Relaxed point defects in AlZn2NO2 (Pca21)

Each is one defect in a periodic cell, named by the atoms that it adds and removes. Nearby atoms may have rearranged, and its site needn't be the most stable one. Unless it was free, the lattice is the bulk crystal's, which may come from another functional.

N in place of one Zn atom (Al16N17O32Zn31, charge -1), loosely relaxed in r2SCAN:
96
Lattice="-10.9948 0 0 -5.4974 9.5997 0 -5.4974 0 -10.2444" pbc="T T T"
Zn -16.854 3.955 -10.239
Zn -11.472 3.993 -10.196
Zn -19.678 5.635 -10.201
Zn -14.238 5.597 -10.201
N -13.671 0.785 -10.1
Al -20.003 8.703 -10.132
N -11.468 0.728 -8.422
N -6.056 0.658 -8.415
N -14.296 8.921 -8.413
N -19.851 8.766 -8.301
O -8.606 2.277 -8.224
O -16.901 4.006 -8.249
O -11.378 4.009 -8.214
O -14.162 5.646 -8.216
O -8.642 5.595 -8.228
O -11.43 7.31 -8.207
O -16.882 7.352 -8.217
Al -13.314 0.762 -7.942
O -14.174 2.321 -7.914
Zn -16.079 2.261 -7.802
Al -7.78 0.736 -7.72
Zn -10.568 2.307 -7.686
Zn -13.284 3.983 -7.697
Zn -13.369 7.345 -7.69
Al -10.584 8.836 -7.667
Al -16.025 8.884 -7.71
Zn -7.759 3.965 -7.644
Zn -16.031 5.635 -7.649
Zn -10.518 5.648 -7.634
Zn -18.809 7.284 -7.636
N -13.176 0.621 -5.937
N -7.716 0.687 -5.839
N -15.94 8.91 -5.844
N -10.481 8.908 -5.816
O -10.623 2.279 -5.667
O -5.148 2.287 -5.678
O -13.328 4.021 -5.663
O -7.853 3.988 -5.675
O -16.104 5.623 -5.67
O -10.596 5.63 -5.659
O -13.376 7.336 -5.637
O -7.868 7.298 -5.621
Zn -14.139 2.24 -5.368
Al -11.487 0.732 -5.19
Al -5.964 0.76 -5.178
Zn -8.679 2.279 -5.174
Al -8.712 8.868 -5.192
Zn -11.471 3.975 -5.078
Zn -5.97 3.969 -5.079
Zn -14.225 5.624 -5.074
Zn -8.726 5.611 -5.054
Zn -16.91 7.344 -5.148
Zn -11.423 7.332 -5.124
Al -14.223 8.867 -5.148
N -11.545 0.687 -3.315
N -6.022 0.723 -3.311
N -14.298 8.941 -3.258
N -8.795 8.93 -3.308
O -3.109 2.288 -3.173
O -8.637 2.3 -3.142
O -11.381 4.005 -3.115
O -5.911 3.997 -3.112
O -14.151 5.641 -3.092
O -8.661 5.614 -3.097
O -5.891 7.318 -3.119
O -11.392 7.354 -3.079
Al -7.768 0.792 -2.732
Al -2.286 0.759 -2.628
Zn -10.588 2.26 -2.55
Zn -5.032 2.303 -2.632
Zn -13.269 3.967 -2.556
Zn -7.857 7.345 -2.612
Zn -13.343 7.357 -2.572
Al -16.063 8.864 -2.611
Al -10.524 8.895 -2.619
Zn -10.532 5.645 -2.5
Zn -5.045 5.628 -2.502
Zn -7.795 3.96 -2.433
N -7.403 0.979 -0.848
N -2.243 0.683 -0.746
N -16.092 8.843 -0.746
N -10.465 8.97 -0.741
O -10.76 2.253 -0.607
O -4.938 2.405 -0.562
O -13.274 4.054 -0.576
O -7.936 7.332 -0.564
O -7.771 4.088 -0.538
O -5.058 5.65 -0.529
O -10.632 5.695 -0.528
O -13.414 7.417 -0.526
Al -0.502 0.747 -0.057
Al -5.712 0.903 0.001
Zn -3.02 2.333 -0.034
Zn -6.035 7.273 -0.016
Zn -11.442 7.417 -0.01
Al -8.726 8.869 -0.046

N in place of one Zn atom (Al16N17O32Zn31, charge -3), loosely relaxed in r2SCAN:
96
Lattice="-10.9948 0 0 -5.4974 9.5997 0 -5.4974 0 -10.2444" pbc="T T T"
Zn -11.413 7.503 -10.179
Zn -13.19 5.413 -10.064
N -11.236 5.641 -9.927
N -11.569 0.637 -8.397
N -6.05 0.725 -8.41
N -19.813 8.922 -8.389
N -14.325 8.932 -8.394
O -8.597 5.603 -8.278
O -14.144 2.249 -8.227
O -8.631 2.264 -8.229
O -16.87 3.985 -8.245
O -14.078 5.601 -8.226
O -16.898 7.321 -8.214
Zn -10.624 5.575 -7.997
O -11.475 7.484 -8.047
Zn -10.585 2.204 -7.752
Zn -15.971 5.639 -7.757
Al -13.286 0.734 -7.705
Al -7.786 0.74 -7.727
Zn -16.082 2.28 -7.71
Zn -7.774 3.959 -7.69
Zn -18.87 7.323 -7.722
Zn -13.382 7.355 -7.687
Al -16.049 8.843 -7.705
Al -10.543 8.925 -7.661
Zn -13.321 3.929 -7.587
O -11.426 3.863 -7.531
N -7.697 0.663 -5.851
N -13.198 0.692 -5.831
O -10.563 5.722 -5.787
N -15.962 8.883 -5.829
N -10.431 8.982 -5.802
O -5.134 2.282 -5.669
O -7.852 3.98 -5.713
O -16.098 5.629 -5.734
O -7.858 7.354 -5.674
O -10.555 2.172 -5.598
O -13.444 3.97 -5.582
O -13.389 7.334 -5.632
Zn -11.419 3.993 -5.379
Zn -8.643 2.257 -5.163
Zn -8.757 5.636 -5.155
Zn -11.394 7.351 -5.207
Al -11.464 0.714 -5.131
Al -5.975 0.76 -5.129
Zn -14.177 2.245 -5.097
Zn -5.976 3.991 -5.134
Zn -14.233 5.641 -5.07
Zn -16.921 7.309 -5.138
Al -14.225 8.862 -5.141
Al -8.709 8.872 -5.134
N -11.562 0.656 -3.264
N -6.048 0.702 -3.268
O -11.351 3.988 -3.289
N -14.297 8.903 -3.27
N -8.794 8.91 -3.269
O -5.946 3.97 -3.186
O -8.624 5.639 -3.201
O -8.624 2.236 -3.14
O -3.148 2.262 -3.074
O -14.138 5.606 -3.1
O -11.379 7.334 -3.142
O -5.866 7.293 -3.076
Zn -10.588 2.287 -2.651
Al -7.785 0.73 -2.587
Al -2.3 0.731 -2.565
Zn -13.184 3.96 -2.575
Zn -13.309 7.321 -2.586
Al -16.034 8.851 -2.582
Al -10.544 8.857 -2.601
Zn -5.133 2.307 -2.47
Zn -7.791 3.974 -2.524
Zn -10.473 5.593 -2.508
Zn -5.043 5.576 -2.515
Zn -7.862 7.318 -2.532
N -7.72 0.656 -0.717
N -2.247 0.674 -0.702
O -8.43 3.971 -0.744
O -4.82 5.046 -0.689
N -10.493 8.901 -0.732
N -15.959 8.962 -0.72
O -10.646 2.221 -0.597
O -13.202 3.882 -0.599
O -10.81 5.668 -0.632
O -5.108 2.17 -0.529
O -13.427 7.332 -0.54
O -7.905 7.378 -0.547
Zn -8.655 2.244 -0.059
Zn -3.233 2.299 -0.074
Al -5.98 0.732 -0.032
Al -0.516 0.763 -0.043
Zn -11.294 3.967 -0.011
Zn -14.059 5.527 -0.012
Zn -11.424 7.336 -0.041
Al -8.769 8.85 -0.032
Al -14.239 8.86 -0.019

N in place of one Zn atom (Al16N17O32Zn31, charge +2, atomic moments summing to 0.8 μB), loosely relaxed in r2SCAN:
96
Lattice="-10.9948 0 0 -5.4974 9.5997 0 -5.4974 0 -10.2444" pbc="T T T"
Al -11.303 0.771 -10.217
Zn -16.935 3.935 -10.194
Zn -19.696 5.68 -10.207
Al -19.814 8.84 -10.208
Zn -11.236 3.95 -10.148
Zn -14.387 5.86 -10.1
N -11.543 0.68 -8.408
N -6.049 0.687 -8.403
N -19.787 8.921 -8.382
N -14.296 8.911 -8.41
O -8.637 2.281 -8.212
O -16.888 3.987 -8.22
O -11.402 3.99 -8.239
O -14.133 5.605 -8.238
O -8.653 5.627 -8.238
O -16.875 7.316 -8.226
O -11.38 7.329 -8.225
O -14.102 2.259 -8.123
Zn -16.035 2.257 -7.767
Al -13.276 0.737 -7.687
Al -7.779 0.738 -7.714
Zn -10.591 2.264 -7.685
Zn -18.831 7.337 -7.686
Zn -13.32 7.351 -7.687
Al -16.024 8.845 -7.704
Al -10.541 8.87 -7.702
Zn -13.29 3.94 -7.649
Zn -7.77 3.986 -7.638
Zn -16.035 5.621 -7.605
Zn -10.525 5.644 -7.624
N -13.192 0.664 -5.828
N -7.705 0.68 -5.828
N -15.952 8.914 -5.84
N -10.452 8.908 -5.835
O -10.636 2.275 -5.676
O -5.108 2.269 -5.668
O -13.345 3.996 -5.675
O -10.591 5.617 -5.656
O -13.366 7.324 -5.656
O -7.837 3.999 -5.638
O -16.087 5.63 -5.643
O -7.868 7.324 -5.648
Zn -8.692 2.273 -5.254
Al -5.951 0.742 -5.182
Zn -14.142 2.263 -5.183
Zn -11.411 7.336 -5.151
Al -14.223 8.849 -5.168
Al -11.467 0.733 -5.146
Zn -11.477 3.973 -5.08
Zn -5.926 3.96 -5.121
Zn -14.204 5.626 -5.067
Zn -8.721 5.648 -5.077
Zn -16.913 7.346 -5.139
Al -8.718 8.859 -5.145
N -11.536 0.681 -3.284
N -6.031 0.699 -3.276
N -14.288 8.916 -3.266
N -8.794 8.913 -3.272
O -8.662 2.275 -3.157
O -3.111 2.281 -3.117
O -11.396 3.993 -3.116
O -5.89 3.976 -3.095
O -14.144 5.622 -3.087
O -11.38 7.332 -3.099
O -5.879 7.329 -3.092
O -8.639 5.601 -3.049
Al -7.789 0.774 -2.822
Zn -7.778 3.935 -2.785
Al -2.276 0.742 -2.606
Zn -10.622 2.268 -2.572
Zn -5.029 2.268 -2.632
Zn -13.322 7.332 -2.606
Zn -7.823 7.347 -2.606
Al -16.039 8.868 -2.594
Al -10.524 8.855 -2.608
Zn -13.266 3.972 -2.515
Zn -10.548 5.631 -2.544
Zn -5.029 5.642 -2.542
N -2.22 0.685 -0.728
N -7.793 0.929 -0.652
N -15.972 8.925 -0.723
N -10.485 8.917 -0.727
O -10.711 2.271 -0.604
O -5.065 2.276 -0.562
O -10.627 5.619 -0.56
O -5.126 5.623 -0.554
O -7.871 3.188 -0.534
O -13.343 4.035 -0.536
O -7.876 7.335 -0.549
O -13.376 7.428 -0.549
N -8.32 2.036 -0.258
Al -0.483 0.755 -0.031
Zn -3.065 2.295 -0.01
Zn -11.447 7.348 -0.007
Zn -5.93 7.347 -0.009
Al -8.718 8.883 -0.036

N in place of one Zn atom (Al16N17O32Zn31, charge -2, atomic moments summing to 0.7 μB), loosely relaxed in r2SCAN:
96
Lattice="-10.9948 0 0 -5.4974 9.5997 0 -5.4974 0 -10.2444" pbc="T T T"
Zn -11.474 3.953 -10.204
Zn -19.688 5.635 -10.197
Zn -14.246 5.637 -10.191
N -13.657 0.757 -10.065
Al -19.943 8.735 -10.121
N -11.449 0.721 -8.428
N -6.051 0.651 -8.418
N -14.287 8.918 -8.416
O -16.896 4.002 -8.256
N -19.877 8.731 -8.273
O -8.596 2.279 -8.23
O -11.37 4.004 -8.212
O -14.171 5.649 -8.203
O -8.641 5.585 -8.222
O -16.876 7.347 -8.213
O -11.448 7.297 -8.197
Al -13.324 0.757 -8.047
Zn -16.07 2.252 -7.815
O -14.167 2.33 -7.837
Al -7.777 0.736 -7.732
Zn -10.566 2.291 -7.699
Zn -13.273 3.993 -7.7
Zn -13.376 7.348 -7.68
Al -10.589 8.82 -7.659
Al -16.019 8.887 -7.717
Zn -7.753 3.96 -7.649
Zn -16.04 5.631 -7.639
Zn -10.515 5.646 -7.632
Zn -18.806 7.281 -7.631
N -13.17 0.6 -5.947
N -7.711 0.687 -5.857
N -15.933 8.907 -5.846
N -10.495 8.904 -5.808
O -10.625 2.277 -5.672
O -5.154 2.288 -5.689
O -13.324 4.039 -5.657
O -7.846 3.992 -5.683
O -16.109 5.623 -5.661
O -10.593 5.625 -5.653
O -13.377 7.339 -5.629
O -7.869 7.286 -5.609
Zn -14.128 2.235 -5.432
Al -11.492 0.727 -5.198
Al -5.966 0.763 -5.177
Zn -8.675 2.276 -5.193
Al -8.716 8.866 -5.202
Zn -11.469 3.967 -5.075
Zn -5.969 3.961 -5.068
Zn -14.23 5.631 -5.063
Zn -11.424 7.329 -5.114
Zn -16.911 7.351 -5.142
Al -14.217 8.879 -5.142
Zn -8.725 5.601 -5.033
N -11.542 0.683 -3.319
N -6.024 0.726 -3.323
N -8.799 8.926 -3.312
N -14.295 8.962 -3.263
O -8.66 2.319 -3.195
O -3.109 2.288 -3.181
O -11.388 4.012 -3.112
O -5.921 3.997 -3.103
O -8.656 5.604 -3.079
O -14.161 5.652 -3.082
O -5.887 7.323 -3.115
O -11.396 7.351 -3.076
Al -7.768 0.829 -2.685
Al -2.285 0.757 -2.637
Zn -10.585 2.259 -2.558
Zn -5.038 2.295 -2.619
Zn -13.28 3.967 -2.558
Zn -7.859 7.346 -2.607
Zn -13.351 7.383 -2.56
Al -16.051 8.868 -2.6
Al -10.534 8.901 -2.618
Zn -10.531 5.648 -2.492
Zn -5.058 5.629 -2.487
Zn -7.81 3.92 -2.397
N -7.4 1.082 -0.906
N -2.224 0.676 -0.754
N -16.063 8.835 -0.737
N -10.448 8.961 -0.745
O -10.788 2.264 -0.624
O -4.923 2.381 -0.556
O -13.285 4.052 -0.577
O -7.921 7.344 -0.562
O -7.77 4.146 -0.519
O -5.067 5.635 -0.516
O -10.637 5.7 -0.523
O -13.406 7.388 -0.524
Al -0.478 0.739 -0.063
Al -8.722 8.878 -0.05
Al -5.798 0.879 -0.038
Zn -3.02 2.316 -0.046
Zn -11.367 3.961 -0.002
Zn -6.014 7.281 -0.012
Zn -11.448 7.43 -0.015

N in place of one Al atom (Al15N17O32Zn32, charge +2), loosely relaxed in r2SCAN:
96
Lattice="-10.9948 0 0 -5.4974 9.5997 0 -5.4974 0 -10.2444" pbc="T T T"
N -11.726 0.224 -10.153
Zn -16.876 3.961 -10.216
Zn -14.164 5.649 -10.206
Zn -8.766 5.565 -10.206
Zn -17.012 7.15 -10.234
Al -19.764 8.731 -10.226
Al -14.223 8.977 -10.221
N -11.654 0.442 -8.83
N -6.036 0.688 -8.4
N -19.814 8.852 -8.394
N -14.29 8.942 -8.388
O -14.095 2.256 -8.261
O -8.606 2.274 -8.238
O -16.876 3.982 -8.241
O -11.435 3.987 -8.245
O -14.145 5.635 -8.237
O -8.675 5.592 -8.224
O -16.9 7.296 -8.248
O -11.41 7.336 -8.23
Al -13.366 0.7 -7.769
Zn -10.47 2.415 -7.773
Al -15.993 8.767 -7.751
Al -7.763 0.76 -7.699
Zn -16.077 2.267 -7.712
Zn -13.337 7.341 -7.688
Al -10.561 8.852 -7.694
Zn -13.297 3.987 -7.639
Zn -7.751 3.978 -7.631
Zn -16.007 5.603 -7.624
Zn -10.558 5.644 -7.637
Zn -18.864 7.284 -7.646
N -13.178 0.673 -5.919
N -15.958 8.936 -5.9
N -7.703 0.708 -5.829
O -10.619 2.267 -5.764
N -10.459 8.927 -5.825
O -5.098 2.294 -5.691
O -13.348 3.993 -5.682
O -7.857 3.978 -5.655
O -16.1 5.644 -5.671
O -10.607 5.634 -5.659
O -13.373 7.345 -5.647
O -7.874 7.34 -5.627
Al -11.462 0.752 -5.187
Al -5.956 0.779 -5.167
Zn -14.142 2.266 -5.173
Al -14.213 8.885 -5.158
Zn -8.662 2.273 -5.12
Zn -11.471 3.969 -5.105
Zn -5.958 3.981 -5.082
Zn -14.221 5.63 -5.076
Zn -8.722 5.627 -5.072
Zn -11.418 7.35 -5.132
Zn -16.909 7.355 -5.139
Al -8.726 8.875 -5.14
N -11.529 0.706 -3.315
N -6.008 0.768 -3.293
N -14.262 8.942 -3.26
O -3.096 2.29 -3.154
N -8.825 8.955 -3.231
O -11.365 3.982 -3.134
O -5.898 4.025 -3.133
O -14.148 5.614 -3.108
O -8.633 5.638 -3.101
O -5.882 7.367 -3.101
O -8.59 2.245 -2.986
O -11.376 7.374 -3.028
Al -7.696 0.726 -2.619
Al -2.268 0.778 -2.603
Zn -10.568 2.27 -2.585
Zn -10.515 5.634 -2.561
Zn -13.353 7.317 -2.612
Zn -7.84 7.363 -2.599
Al -16.017 8.892 -2.608
Al -10.584 8.942 -2.627
Zn -5.054 2.33 -2.508
Zn -13.26 3.973 -2.536
Zn -7.75 3.998 -2.526
Zn -5.038 5.652 -2.517
N -2.201 0.723 -0.726
N -15.925 8.961 -0.733
N -7.412 0.532 -0.566
O -4.951 2.518 -0.596
O -13.229 4.043 -0.561
O -10.536 5.635 -0.578
N -10.751 9.115 -0.558
O -10.512 2.254 -0.531
O -7.835 3.988 -0.547
O -5.133 5.724 -0.541
O -13.379 7.291 -0.548
O -7.982 7.425 -0.543
Zn -3.136 2.341 -0.078
Al -0.455 0.768 -0.023
Zn -8.562 2.279 -0.011
Zn -5.935 4.008 -0.004
Zn -5.979 7.404 -0.033

N in place of one Al atom (Al15N17O32Zn32, charge +1, atomic moments summing to 0.7 μB), loosely relaxed in r2SCAN:
96
Lattice="-10.9948 0 0 -5.4974 9.5997 0 -5.4974 0 -10.2444" pbc="T T T"
N -11.685 0.323 -10.155
Zn -16.873 3.968 -10.202
Zn -11.442 4.028 -10.243
Zn -8.757 5.571 -10.204
Zn -14.176 5.659 -10.203
Al -19.729 8.75 -10.232
Al -14.257 8.988 -10.232
N -11.62 0.514 -8.752
N -6.042 0.682 -8.399
N -19.819 8.85 -8.392
N -14.298 8.938 -8.388
O -14.103 2.246 -8.251
O -8.625 2.267 -8.239
O -16.888 3.969 -8.226
O -11.42 3.97 -8.246
O -14.146 5.624 -8.23
O -8.674 5.589 -8.22
O -16.899 7.28 -8.232
O -11.412 7.327 -8.223
Zn -10.58 2.241 -7.941
Al -13.339 0.687 -7.774
Al -16.019 8.78 -7.759
Al -7.775 0.757 -7.702
Zn -16.074 2.255 -7.71
Zn -13.282 3.971 -7.65
Zn -18.856 7.288 -7.663
Zn -13.345 7.343 -7.692
Al -10.559 8.847 -7.695
Zn -7.779 3.957 -7.636
Zn -16.017 5.598 -7.625
Zn -10.558 5.621 -7.638
N -13.18 0.667 -5.912
N -15.956 8.929 -5.895
N -7.702 0.706 -5.83
O -10.622 2.251 -5.806
N -10.463 8.925 -5.824
O -5.102 2.287 -5.683
O -13.342 3.99 -5.685
O -7.862 3.977 -5.654
O -16.099 5.636 -5.664
O -10.608 5.635 -5.657
O -13.373 7.343 -5.644
O -7.877 7.339 -5.627
Al -11.458 0.753 -5.193
Al -5.961 0.771 -5.154
Zn -14.14 2.262 -5.179
Al -14.212 8.886 -5.154
Zn -8.688 2.268 -5.146
Zn -11.447 3.943 -5.137
Zn -5.966 3.974 -5.084
Zn -14.216 5.626 -5.077
Zn -8.723 5.628 -5.073
Zn -11.418 7.35 -5.121
Zn -16.91 7.353 -5.141
Al -8.73 8.875 -5.138
N -11.526 0.707 -3.316
N -6.011 0.766 -3.281
N -14.258 8.948 -3.256
O -3.092 2.293 -3.158
O -11.362 3.983 -3.153
N -8.824 8.958 -3.23
O -5.905 4.03 -3.134
O -14.144 5.621 -3.107
O -8.638 5.641 -3.098
O -5.882 7.369 -3.099
O -8.596 2.249 -3.006
O -11.373 7.381 -3.031
Al -7.697 0.737 -2.581
Al -2.266 0.78 -2.602
Zn -10.567 2.274 -2.583
Zn -10.525 5.636 -2.552
Zn -13.348 7.327 -2.587
Zn -7.842 7.367 -2.59
Al -16.011 8.894 -2.602
Al -10.58 8.951 -2.581
Zn -5.057 2.329 -2.508
Zn -13.252 3.976 -2.54
Zn -7.759 3.993 -2.521
Zn -5.035 5.653 -2.516
N -2.192 0.724 -0.725
N -15.914 8.962 -0.728
N -7.451 0.541 -0.56
O -4.919 2.575 -0.612
O -13.221 4.048 -0.567
O -10.547 5.637 -0.57
N -10.719 9.082 -0.553
O -10.511 2.26 -0.527
O -7.844 3.996 -0.542
O -5.13 5.736 -0.543
O -13.375 7.278 -0.537
O -7.982 7.431 -0.538
Zn -3.117 2.343 -0.071
Al -11.443 0.767 -0.024
Zn -8.538 2.254 -0.014
Zn -11.468 7.23 -0.008
Zn -5.975 7.416 -0.026

Zn in place of one O atom (Al16N16O31Zn33, charge +4), loosely relaxed in r2SCAN:
96
Lattice="-10.9948 0 0 -5.4974 9.5997 0 -5.4974 0 -10.2444" pbc="T T T"
Zn -8.698 5.622 -10.155
Zn -17.023 3.917 -10.146
Zn -12.26 5.457 -9.24
N -11.53 0.661 -8.419
N -6.03 0.665 -8.425
N -19.768 8.878 -8.408
N -14.282 8.93 -8.407
O -14.139 2.224 -8.256
O -13.937 5.578 -8.298
O -11.406 7.273 -8.252
O -8.587 2.293 -8.21
O -16.817 3.972 -8.168
O -8.551 5.582 -8.184
O -16.826 7.286 -8.229
Al -13.265 0.707 -7.719
Al -7.743 0.731 -7.718
Zn -16.108 2.201 -7.674
Zn -18.751 7.362 -7.696
Al -16.008 8.821 -7.719
Al -10.511 8.873 -7.739
Zn -10.408 1.987 -7.637
Zn -16.078 5.638 -7.563
Zn -13.364 7.437 -7.603
Zn -13.736 3.859 -7.455
Zn -7.711 3.939 -7.539
Zn -10.203 5.996 -7.41
N -13.194 0.659 -5.86
N -7.696 0.673 -5.855
N -15.939 8.903 -5.853
N -10.446 8.866 -5.875
O -10.596 2.262 -5.71
O -7.858 7.291 -5.654
O -5.09 2.247 -5.628
O -13.34 3.967 -5.625
O -7.806 3.977 -5.565
O -16.048 5.588 -5.585
O -10.583 5.586 -5.618
O -13.353 7.314 -5.643
Al -11.467 0.72 -5.161
Al -5.962 0.691 -5.167
Zn -16.91 7.354 -5.151
Al -8.712 8.839 -5.16
Zn -14.127 2.193 -5.098
Zn -8.633 2.233 -5.12
Zn -11.444 3.917 -5.074
Zn -11.416 7.347 -5.096
Al -14.209 8.863 -5.146
Zn -5.926 3.914 -5.028
Zn -14.141 5.644 -5.014
Zn -8.675 5.622 -4.982
N -6.043 0.626 -3.302
N -11.525 0.684 -3.304
N -14.272 8.904 -3.289
N -8.788 8.906 -3.287
O -8.629 2.247 -3.087
O -3.086 2.258 -3.095
O -11.405 3.943 -3.125
O -11.397 7.309 -3.101
O -5.886 7.338 -3.062
O -14.122 5.595 -3.042
O -8.682 5.619 -3.005
O -5.885 3.958 -2.912
Zn -5.005 5.68 -2.777
Zn -4.986 2.104 -2.695
Al -7.762 0.714 -2.591
Al -2.251 0.709 -2.595
Zn -10.59 2.243 -2.573
Zn -7.887 3.936 -2.57
Zn -10.627 5.608 -2.566
Zn -13.331 7.352 -2.562
Zn -7.845 7.356 -2.589
Al -10.518 8.819 -2.591
Al -15.994 8.897 -2.622
Zn -13.251 3.937 -2.473
Zn -5.826 3.81 -0.794
N -15.893 8.985 -0.757
N -2.176 0.641 -0.724
N -7.671 0.69 -0.72
N -10.436 8.852 -0.718
O -5.017 2.151 -0.584
O -10.76 5.575 -0.573
O -10.591 2.305 -0.531
O -13.396 3.974 -0.509
O -7.769 4.059 -0.451
O -13.407 7.304 -0.528
O -7.835 7.265 -0.498
O -5.231 5.548 -0.165
Zn -8.937 5.652 -0.211
Zn -5.869 7.488 -0.187
Al -5.941 0.687 -0.051
Zn -8.639 2.26 -0.056
Al -11.441 0.767 -0.049
Zn -3.099 2.216 -0.021
Zn -11.46 7.332 -0.044
Al -8.703 8.839 -0.031
Al -14.186 8.873 -0.037

Zn in place of one O atom (Al16N16O31Zn33, charge -2), loosely relaxed in r2SCAN:
96
Lattice="-10.9948 0 0 -5.4974 9.5997 0 -5.4974 0 -10.2444" pbc="T T T"
Zn -17.033 3.964 -10.188
Zn -14.274 5.624 -10.233
Zn -11.4 7.273 -10.237
Zn -8.834 5.583 -10.126
N -11.519 0.621 -8.386
N -6.033 0.692 -8.423
N -19.768 8.942 -8.39
N -14.24 8.871 -8.387
O -14.214 2.196 -8.257
O -8.201 5.78 -8.264
O -16.768 7.334 -8.252
O -8.613 2.169 -8.219
O -16.973 3.932 -8.215
Zn -10.959 4.121 -8.191
O -14.217 5.592 -8.249
O -11.339 7.408 -8.179
Zn -13.24 3.882 -7.893
Al -7.737 0.686 -7.714
Al -13.257 0.76 -7.707
Zn -16.117 2.266 -7.703
Zn -16.094 5.579 -7.686
Zn -13.29 7.257 -7.734
Zn -18.652 7.506 -7.686
Al -15.962 8.831 -7.712
Al -10.504 8.931 -7.706
Zn -7.945 3.957 -7.636
Zn -10.049 6.03 -7.491
Zn -10.539 2.048 -7.436
N -13.181 0.685 -5.828
N -7.675 0.651 -5.838
O -13.329 3.98 -5.809
N -15.936 8.891 -5.836
N -10.43 8.948 -5.833
O -5.095 2.262 -5.656
O -16.085 5.609 -5.694
O -13.354 7.331 -5.671
O -7.837 3.972 -5.63
O -7.832 7.371 -5.636
O -10.537 5.763 -5.548
O -10.545 2.136 -5.415
Zn -11.381 3.973 -5.326
Zn -14.109 2.302 -5.179
Zn -14.172 5.593 -5.178
Al -11.475 0.657 -5.069
Al -5.952 0.744 -5.137
Zn -8.601 2.231 -5.125
Zn -5.942 3.958 -5.134
Zn -8.647 5.651 -5.064
Zn -16.874 7.312 -5.138
Zn -11.434 7.414 -5.094
Al -14.208 8.847 -5.144
Al -8.713 8.882 -5.129
N -6.047 0.684 -3.27
N -14.299 8.898 -3.271
N -8.811 8.915 -3.262
N -11.574 0.629 -3.216
O -11.407 3.973 -3.245
O -5.922 3.961 -3.164
O -14.12 5.598 -3.2
O -8.639 2.219 -3.101
O -3.139 2.266 -3.116
O -8.662 5.66 -3.107
O -11.404 7.347 -3.058
O -5.888 7.325 -3.12
Zn -7.825 3.962 -2.665
Al -7.782 0.711 -2.577
Al -2.312 0.734 -2.564
Zn -10.616 2.267 -2.645
Zn -5.093 2.275 -2.573
Zn -13.257 3.97 -2.555
Zn -10.568 5.6 -2.573
Zn -5.007 5.605 -2.619
Zn -13.367 7.303 -2.565
Zn -7.828 7.353 -2.563
Al -16.031 8.835 -2.559
Al -10.539 8.868 -2.565
O -8.115 3.96 -0.754
N -7.723 0.663 -0.708
N -2.261 0.692 -0.699
O -5.135 5.621 -0.707
N -15.975 8.898 -0.693
N -10.471 8.917 -0.7
O -10.686 2.265 -0.578
O -5.196 2.298 -0.552
O -13.397 3.975 -0.582
O -10.67 5.606 -0.582
O -13.414 7.309 -0.542
O -7.885 7.327 -0.526
Zn -8.736 2.233 -0.067
Zn -6.272 4.066 -0.075
Al -5.986 0.749 -0.014
Al -0.51 0.731 -0.047
Zn -3.245 2.28 -0.007
Zn -11.46 7.328 -0.049
Al -14.235 8.845 -0.018
Al -8.736 8.853 -0.012

Zn in place of one O atom (Al16N16O31Zn33, charge -4), loosely relaxed in r2SCAN:
96
Lattice="-10.9948 0 0 -5.4974 9.5997 0 -5.4974 0 -10.2444" pbc="T T T"
Zn -16.959 3.9 -10.24
Zn -11.486 3.935 -10.223
Zn -14.184 5.513 -10.195
Zn -16.887 7.282 -10.236
N -11.472 0.583 -8.437
N -6.078 0.69 -8.4
O -10.85 4.06 -8.392
N -14.269 8.851 -8.395
N -19.768 8.972 -8.408
O -8.656 2.19 -8.262
O -17.212 4.065 -8.299
O -8.594 5.761 -8.281
O -14.054 5.601 -8.24
O -16.81 7.258 -8.2
O -11.341 7.415 -8.233
Zn -14.183 2.977 -8.134
Al -13.193 0.779 -7.759
Zn -10.644 2.241 -7.75
Al -7.802 0.697 -7.734
Zn -8.037 3.983 -7.697
Zn -15.952 5.421 -7.671
Zn -13.288 7.301 -7.685
Zn -18.747 7.411 -7.728
Al -15.989 8.79 -7.712
Al -10.502 8.943 -7.71
Zn -16.301 2.373 -7.647
Zn -10.417 5.791 -7.647
Zn -12.597 4.321 -7.308
N -7.738 0.633 -5.856
N -13.203 0.666 -5.866
Zn -14.22 2.448 -5.782
N -15.967 8.9 -5.843
N -10.465 8.913 -5.839
O -10.615 2.227 -5.664
O -7.925 3.981 -5.697
O -16.104 5.633 -5.678
O -10.608 5.631 -5.666
O -7.876 7.364 -5.68
O -13.385 7.323 -5.627
O -5.3 2.243 -5.509
Al -11.496 0.723 -5.158
Zn -8.67 2.236 -5.191
Zn -16.929 7.326 -5.154
Al -8.729 8.895 -5.156
Al -6.019 0.688 -5.126
Zn -6.012 3.996 -5.137
Zn -8.722 5.663 -5.122
Zn -11.428 7.332 -5.135
Al -14.249 8.842 -5.148
Zn -11.447 3.941 -5.03
Zn -14.246 5.628 -5.007
O -13.382 3.937 -4.825
N -11.565 0.641 -3.291
N -6.07 0.603 -3.271
N -14.321 8.904 -3.288
N -8.801 8.878 -3.287
O -8.62 2.219 -3.155
O -5.89 3.979 -3.161
O -8.642 5.631 -3.166
O -11.281 3.96 -3.06
O -11.379 7.306 -3.096
O -5.905 7.328 -3.106
O -14.196 5.722 -2.992
O -3.187 2.177 -2.891
Zn -5.096 2.234 -2.68
Zn -13.308 3.928 -2.726
Zn -7.785 3.951 -2.66
Al -7.789 0.7 -2.612
Al -2.303 0.703 -2.577
Zn -10.585 2.213 -2.607
Zn -7.845 7.316 -2.573
Al -16.043 8.844 -2.589
Al -10.525 8.828 -2.583
Zn -10.498 5.619 -2.495
Zn -5.07 5.613 -2.507
Zn -13.321 7.37 -2.537
N -7.686 0.619 -0.774
N -2.198 0.598 -0.7
O -13.344 3.957 -0.656
O -7.78 3.99 -0.741
N -15.947 8.889 -0.719
N -10.439 8.861 -0.72
O -10.65 2.199 -0.628
O -5.14 2.216 -0.581
O -5.104 5.625 -0.553
O -10.58 5.588 -0.538
O -13.349 7.332 -0.501
O -7.873 7.279 -0.543
Al -5.961 0.696 -0.063
Zn -3.171 2.246 -0.128
Al -0.473 0.715 -0.025
Zn -8.592 2.237 -0.031
Zn -3.205 5.575 -0.012
Zn -5.924 7.314 -0.023
Al -8.712 8.804 -0.018
Al -14.212 8.862 -0.031
